TiNiAg (I4mm)

The starting structure is a guess, made by putting other elements into another crystal's structure, and relaxing or resizing it with learned potentials.

The geometry is from r2SCAN (our DFT code, 500 eV cutoff) under symmetry constraints. Values from the hybrid HSE06 (our DFT code) and PBEsol (our DFT code) follow a separate relaxation.

Computing times, on virtual CPUs of a shared AMD EPYC server
Method | k-points | One run
r2SCAN (our DFT code) | 11×11×11 | 28 s on 1 CPU
r2SCAN (VASP) | 11×11×11 | not given
PBEsol (our DFT code) | 11×11×11 | 22 s on 1 CPU
r2SCAN+SOC (VASP) | 11×11×11 | not given
SCAN+rVV10 (VASP) | 11×11×11 | not given
LAK (VASP) | 11×11×11 | not given
HSE06 (our DFT code) | 9×9×9 | 58 s on 2 CPUs
HSE12s (our DFT code) | 9×9×9 | 77 s on 2 CPUs
RPA@r2SCAN (VASP) | n/a | not given
PBEsol+DMFT (w2dynamics) | 20×20×20 | not given
One run is the wall time to compute the 3-atom cell from scratch, at fixed geometry with those k-points, plus any analysis of its bands, orbitals and charges, which differs between methods. The RPA's time for a cell covers about twenty starts of its program, on the primitive cell and several k-meshes, which count as one run. DMFT's k-points and times are for primitive cells, which can have fewer atoms, and one run covers its bands and all the iterations of its loop.

The properties listed below are for a state with no moment on Ni. HSE06 tends to make a metal's bands too wide and its moments too large, so a GGA is often nearer to measurement. The density of states is a broadened average over interpolated bands, and can be 20% or more from the value at the Fermi level itself.

data_TiNiAg
_symmetry_space_group_name_H-M 'I4mm'
_symmetry_Int_Tables_number 107
_cell_length_a 3.17
_cell_length_b 3.17
_cell_length_c 8.652
_cell_angle_alpha 90
_cell_angle_beta 90
_cell_angle_gamma 90
loop_
_atom_site_label
_atom_site_fract_x
_atom_site_fract_y
_atom_site_fract_z
Ti1 0 0 0.0012
Ni1 0 0 0.6315
Ag1 0 0 0.3118

Property | r2SCAN | HSE06 | PBEsol
Formation energy (eV/atom) | −0.157 | −0.141 | −0.207
Volume per atom (Å³) | 14.49 | 14.49 | 14.20
Bulk modulus (GPa) | n/a | 146 | 157
Density of states at E_F (states/eV per atom) | 0.39 | 0.27 | 0.44
Shear modulus (GPa) | n/a | 61 | 58
Highest phonon at Γ (cm⁻¹) | 266 | 264 | 268

It has no band gap in r2SCAN, and the states at the Fermi level are mainly Ti d and Ni d. It has none in HSE06 or HSE12s either. The force field EAM has no result, as it relaxes the parent to another structure. Dynamical mean-field theory (PBEsol+DMFT in w2dynamics; U = 8.5 eV and J = 0.93 eV on Ni d; U = 3.7 eV and J = 0.57 eV on Ti d) describes the paramagnet at 600 K. Such results depend on U and J. The paramagnet is a Fermi liquid. It has a mass enhancement of 1.2 and no large unscreened d moment.

At 0 K, r2SCAN finds no imaginary vibration at the zone centre. The RPA's numerical error is about 5 meV per atom in a crystal with a clear gap and 15 in one without, or at times three times that, so it doesn't resolve smaller differences. Its formation energies count from magnetic elements whose own energies can be 0.1 to 0.2 eV per atom off. In RPA@r2SCAN (VASP), at the r2SCAN geometry, this crystal's formation energy from the elements is −0.154 eV/atom.